Relaxed structures from a DFT study of Hf on Si's site at the stacking fault (4,1) on (0001) in SiC (P63mc); 4H polytype

They can include metastable forms, forms that only their symmetry keeps from distorting, and reference structures, such as a clean host or a free molecule. Many lattices were held, and may come from another functional. Learned potentials proposed many of the starting structures, and made any amorphous part.

A periodic cell with the fault and a point defect at one site (108 C, 1 Hf and 107 Si atoms), relaxed in r2SCAN:
216
Lattice="9.2277 -5.3276 0 0 10.6552 0 0 0 22.6585" pbc="T T T"
Si 7.682 -2.663 -0.002
Si 9.223 0.007 -0.002
Si 7.699 2.665 -0.001
Si 6.157 5.335 -0.001
Si 1.535 7.983 -0.001
Si 4.618 7.983 -0.001
C 3.076 -0.217 1.821
C 1.35 2.773 1.821
C 4.802 2.772 1.821
C 7.655 -2.655 1.894
C 0.007 0.004 1.89
C 6.146 0.004 1.89
C 9.203 0.027 1.894
C 7.726 2.672 1.894
C 3.076 5.32 1.89
C 6.177 5.354 1.894
C 1.528 7.956 1.894
C 4.625 7.956 1.894
Si 6.152 -3.552 2.525
Si 9.181 -3.54 2.514
Si 4.629 -0.935 2.515
Si 7.684 -0.884 2.518
Hf 3.076 1.776 2.454
Si 6.2 1.787 2.515
Si 7.697 4.444 2.518
Si 1.505 4.475 2.515
Si 4.648 4.475 2.515
Si 0 7.103 2.525
Si 3.077 7.096 2.518
Si 1.524 9.72 2.515
C 6.152 -3.552 4.413
C 9.226 -3.551 4.408
C 4.616 -0.89 4.408
C 7.689 -0.887 4.408
C 6.155 1.776 4.408
C 1.537 4.442 4.408
C 4.616 4.442 4.408
C 7.691 4.441 4.408
C 0.001 7.104 4.413
C 3.077 7.103 4.408
C 1.537 9.765 4.408
C 3.077 1.776 4.569
Si 7.688 -4.44 5.044
Si 3.077 -1.777 5.042
Si 6.154 -1.777 5.044
Si 7.692 0.888 5.044
Si 0 3.552 5.042
Si 6.153 3.553 5.042
Si 1.538 6.218 5.044
Si 4.615 6.218 5.044
Si -0.001 8.878 5.044
Si 1.528 0.882 5.07
Si 4.625 0.882 5.07
Si 3.077 3.564 5.07
C 3.076 -1.774 6.937
C 6.154 -1.777 6.937
C 7.692 0.887 6.937
C 0.002 3.551 6.937
C 6.151 3.551 6.937
C 9.227 3.551 6.937
C 1.538 6.218 6.937
C 4.615 6.218 6.937
C 7.689 6.215 6.937
C 1.525 0.88 6.958
C 4.628 0.88 6.958
C 3.076 3.568 6.958
Si 6.152 -3.552 7.561
Si 9.223 -3.552 7.568
Si 4.618 -0.892 7.568
Si 7.691 -0.888 7.561
Si 3.076 1.776 7.557
Si 6.157 1.775 7.568
Si 1.536 4.445 7.568
Si 4.616 4.444 7.568
Si 7.689 4.439 7.56
Si 0 7.103 7.561
Si 3.077 7.105 7.561
Si 1.535 9.763 7.568
C 6.152 -3.552 9.448
C 7.69 -0.888 9.448
C 3.076 1.776 9.448
C 7.691 4.44 9.448
C 0 7.103 9.448
C 3.076 7.103 9.448
C 9.226 -3.55 9.453
C 4.614 -0.891 9.453
C 6.155 1.777 9.453
C 1.536 4.441 9.453
C 4.617 4.441 9.453
C 1.538 9.764 9.453
Si 7.689 -2.663 10.076
Si 0 0 10.075
Si 3.076 0 10.075
Si 6.152 0 10.075
Si 9.226 0 10.076
Si 1.538 2.664 10.074
Si 4.614 2.664 10.075
Si 7.691 2.665 10.076
Si 3.076 5.327 10.075
Si 6.154 5.328 10.076
Si 1.538 7.989 10.076
Si 4.614 7.989 10.075
C 7.689 -2.664 11.962
C 0.001 0 11.961
C 3.076 0 11.962
C 6.152 -0.001 11.961
C 1.538 2.663 11.962
C 4.614 2.663 11.962
C 7.691 2.664 11.962
C -0.001 5.327 11.962
C 3.076 5.327 11.961
C 6.153 5.327 11.962
C 1.538 7.99 11.962
C 4.614 7.99 11.962
Si 7.691 -4.44 12.586
Si 3.076 -1.776 12.586
Si 6.151 -1.776 12.586
Si 1.538 0.888 12.586
Si 4.614 0.887 12.586
Si 7.689 0.888 12.586
Si 0 3.551 12.585
Si 3.076 3.551 12.586
Si 6.152 3.551 12.586
Si 1.538 6.214 12.586
Si 4.614 6.214 12.586
Si 0.001 8.879 12.586
C 7.691 -4.44 14.472
C 3.076 -1.776 14.472
C 6.151 -1.776 14.472
C 1.538 0.887 14.473
C 4.614 0.887 14.473
C 7.689 0.887 14.472
C 0.001 3.551 14.472
C 3.076 3.551 14.473
C 6.151 3.551 14.472
C 1.538 6.214 14.472
C 4.614 6.214 14.472
C 0.001 8.879 14.472
Si 6.152 -3.553 15.099
Si 1.538 -0.888 15.102
Si 4.614 -0.888 15.102
Si 7.69 -0.889 15.1
Si 0.001 1.775 15.102
Si 3.076 1.775 15.102
Si 6.151 1.775 15.102
Si 1.539 4.439 15.102
Si 4.614 4.439 15.102
Si 7.69 4.439 15.1
Si 0 7.103 15.099
Si 3.076 7.103 15.1
C 6.152 -3.553 16.989
C 1.538 -0.887 16.994
C 4.614 -0.888 16.994
C 7.691 -0.889 16.99
C 0.001 1.775 16.994
C 3.076 1.775 16.994
C 6.151 1.774 16.994
C 1.539 4.439 16.994
C 4.613 4.439 16.994
C 7.689 4.439 16.99
C 0 7.103 16.989
C 3.076 7.104 16.99
Si 3.076 -1.777 17.62
Si 6.154 -1.777 17.618
Si 1.54 0.888 17.625
Si 4.612 0.888 17.625
Si 7.691 0.886 17.618
Si 3.076 3.549 17.625
Si 0 3.551 17.62
Si 6.152 3.551 17.62
Si 9.226 3.551 17.618
Si 1.538 6.217 17.618
Si 4.614 6.217 17.618
Si 7.689 6.214 17.618
C 3.076 -1.776 19.511
C 6.156 -1.778 19.507
C 1.54 0.888 19.521
C 4.613 0.888 19.521
C 7.693 0.885 19.507
C 3.076 3.55 19.521
C 9.224 3.55 19.507
C 0 3.551 19.511
C 6.152 3.551 19.511
C 1.539 6.219 19.507
C 4.613 6.219 19.507
C 7.687 6.212 19.507
Si 6.152 -3.552 20.134
Si 9.221 -3.554 20.13
Si 4.62 -0.893 20.13
Si 7.691 -0.889 20.136
Si 6.159 1.773 20.13
Si 1.537 4.446 20.13
Si 4.616 4.446 20.13
Si 7.689 4.438 20.136
Si 0 7.103 20.134
Si 3.076 7.105 20.136
Si 1.533 9.762 20.13
Si 3.076 1.775 20.159
C 6.152 -3.552 22.018
C 9.213 -3.557 22.009
C 4.626 -0.899 22.009
C 7.691 -0.888 22.024
C 6.167 1.771 22.009
C 7.689 4.439 22.025
C 1.535 4.455 22.009
C 4.618 4.455 22.009
C 0 7.103 22.018
C 3.076 7.104 22.024
C 1.527 9.756 22.009
C 3.076 1.776 22.078
Si 3.076 -0.053 22.635
Si 1.493 2.69 22.635
Si 4.66 2.69 22.635
Si 0 0 22.652
Si 6.153 0 22.652
Si 3.076 5.328 22.652

A periodic cell with the fault and a point defect at one site (108 C, 1 Hf and 107 Si atoms), relaxed in r2SCAN:
216
Lattice="9.2277 -5.3276 0 0 10.6552 0 0 0 22.6585" pbc="T T T"
Si 4.622 -2.669 0
Hf 0 -0.001 0.001
Si 6.152 -0.001 0.001
Si 4.606 2.659 0
Si 0 5.336 0
Si 3.076 5.327 0.001
C 4.616 -2.665 1.896
C 7.693 -2.661 1.897
C 3.078 -0.004 1.897
C 6.152 -0.001 1.897
C 1.536 2.666 1.897
C 4.613 2.662 1.896
C 7.686 2.664 1.897
C 0.001 5.329 1.896
C 3.076 5.327 1.897
C 6.151 5.323 1.897
C 1.543 7.991 1.897
C 0 -0.001 2.09
Si 6.153 -3.553 2.519
Si 4.617 -0.891 2.524
Si 7.691 -0.885 2.524
Si 3.076 1.775 2.519
Si 6.149 1.774 2.524
Si 1.538 4.443 2.524
Si 4.612 4.437 2.524
Si 0.001 7.104 2.519
Si 3.08 7.101 2.524
Si 1.555 -0.898 2.565
Si 0 1.795 2.565
Si 7.673 4.429 2.565
C 6.154 -3.553 4.409
C 1.554 -0.897 4.443
C 4.616 -0.891 4.412
C 7.691 -0.886 4.412
C 0 1.793 4.443
C 3.075 1.774 4.409
C 6.149 1.775 4.412
C 1.538 4.442 4.412
C 4.612 4.437 4.412
C 7.675 4.43 4.443
C 0.001 7.105 4.409
C 3.08 7.102 4.412
Si 6.155 -1.777 5.042
Si 4.613 0.885 5.042
Si 7.689 0.89 5.042
Si 3.074 3.551 5.042
Si 1.54 6.217 5.042
Si 4.616 6.213 5.042
Si 7.689 -4.439 5.052
Si 3.086 -1.782 5.057
Si 1.54 0.888 5.052
Si 6.143 3.545 5.057
Si 0.001 3.562 5.057
Si 0 8.877 5.052
C 7.689 -4.44 6.941
C 3.082 -1.78 6.945
C 6.154 -1.776 6.935
C 1.539 0.888 6.941
C 4.613 0.886 6.935
C 7.689 0.889 6.935
C 6.146 3.548 6.945
C 0 3.558 6.945
C 3.074 3.551 6.935
C 1.539 6.217 6.935
C 4.615 6.214 6.935
C 0 8.878 6.941
Si 6.152 -3.552 7.56
Si 1.54 -0.889 7.561
Si 4.617 -0.889 7.562
Si 7.689 -0.886 7.562
Si 0 1.778 7.561
Si 3.076 1.776 7.561
Si 6.15 1.773 7.562
Si 1.539 4.442 7.562
Si 4.611 4.439 7.562
Si 7.688 4.438 7.561
Si 0 7.103 7.56
Si 3.078 7.101 7.562
C 6.151 -3.552 9.446
C 1.538 -0.888 9.447
C 4.615 -0.888 9.447
C 7.689 -0.887 9.447
C 0 1.776 9.447
C 3.076 1.776 9.446
C 6.152 1.775 9.447
C 1.539 4.44 9.447
C 4.613 4.44 9.447
C 7.689 4.439 9.447
C 0 7.103 9.446
C 3.076 7.102 9.447
Si 4.613 -2.664 10.071
Si 7.689 -2.664 10.071
Si 0 0 10.071
Si 3.076 0 10.071
Si 6.152 0 10.073
Si 1.538 2.664 10.071
Si 4.614 2.664 10.071
Si 7.69 2.663 10.071
Si 0 5.327 10.071
Si 3.076 5.327 10.073
Si 6.151 5.328 10.071
Si 1.538 7.991 10.071
C 4.613 -2.664 11.957
C 7.689 -2.664 11.957
C -0.001 0 11.958
C 3.075 0 11.957
C 6.151 0 11.958
C 1.537 2.664 11.957
C 4.614 2.664 11.957
C 7.689 2.664 11.957
C 0 5.328 11.957
C 3.075 5.328 11.958
C 6.152 5.328 11.957
C 1.537 7.992 11.957
Si 7.689 -4.44 12.581
Si 3.075 -1.776 12.581
Si 6.151 -1.776 12.58
Si 1.537 0.888 12.582
Si 4.613 0.888 12.58
Si 7.69 0.888 12.58
Si 0 3.552 12.581
Si 3.075 3.551 12.58
Si 6.151 3.552 12.581
Si 1.537 6.216 12.58
Si 4.614 6.216 12.58
Si -0.001 8.88 12.581
C 7.689 -4.44 14.468
C 3.076 -1.776 14.467
C 6.152 -1.776 14.465
C 1.537 0.888 14.468
C 4.612 0.888 14.465
C 7.69 0.889 14.465
C -0.001 3.552 14.467
C 3.075 3.551 14.465
C 6.151 3.552 14.467
C 1.537 6.216 14.465
C 4.614 6.216 14.465
C -0.001 8.88 14.468
Si 6.151 -3.552 15.096
Si 1.537 -0.888 15.097
Si 4.615 -0.887 15.094
Si 7.688 -0.886 15.094
Si -0.001 1.776 15.097
Si 3.075 1.776 15.096
Si 6.151 1.774 15.094
Si 1.539 4.441 15.094
Si 4.611 4.44 15.094
Si 7.689 4.44 15.097
Si -0.001 7.104 15.096
Si 3.076 7.102 15.094
C 6.151 -3.552 16.988
C 1.54 -0.889 16.989
C 4.618 -0.888 16.983
C 7.687 -0.884 16.983
C 0 1.778 16.989
C 3.075 1.776 16.988
C 6.149 1.772 16.983
C 1.54 4.443 16.983
C 4.609 4.44 16.983
C 7.687 4.438 16.989
C 0 7.104 16.988
C 3.077 7.099 16.982
Si 7.689 -4.439 17.616
Si 3.085 -1.782 17.604
Si 6.154 -1.776 17.616
Si 1.538 0.888 17.616
Si 4.612 0.886 17.616
Si 7.688 0.89 17.616
Si 6.142 3.546 17.604
Si 0 3.563 17.604
Si 3.073 3.552 17.616
Si 1.539 6.218 17.616
Si 4.615 6.213 17.616
Si 0 8.879 17.616
C 7.691 -4.441 19.511
C 3.098 -1.789 19.483
C 6.159 -1.777 19.51
C 1.536 0.887 19.511
C 4.609 0.882 19.51
C 7.687 0.894 19.51
C 6.13 3.539 19.483
C 0 3.577 19.483
C 3.069 3.55 19.51
C 1.54 6.222 19.51
C 4.618 6.21 19.51
C 0 8.881 19.511
Si 6.154 -3.554 20.138
Si 1.569 -0.906 20.107
Si 4.622 -0.894 20.134
Si 7.69 -0.878 20.134
Si 0 1.811 20.107
Si 3.073 1.774 20.138
Si 6.143 1.771 20.134
Si 1.537 4.449 20.134
Si 4.606 4.434 20.134
Si 7.659 4.422 20.107
Si 0 7.106 20.138
Si 3.085 7.099 20.134
C 6.159 -3.556 22.028
C 1.704 -0.984 21.958
C 4.646 -0.899 22.024
C 7.682 -0.856 22.024
C 3.069 1.771 22.028
C 6.127 1.753 22.024
C 0 1.967 21.958
C 7.524 4.343 21.958
C 4.582 4.429 22.024
C 1.545 4.472 22.024
C 0 7.111 22.028
C 3.101 7.08 22.024
Si 7.682 -2.62 22.652
Si 3.118 -0.016 22.652
Si 7.655 2.634 22.652
Si 1.546 2.708 22.652
Si 6.11 5.312 22.652
Si 1.573 7.962 22.652
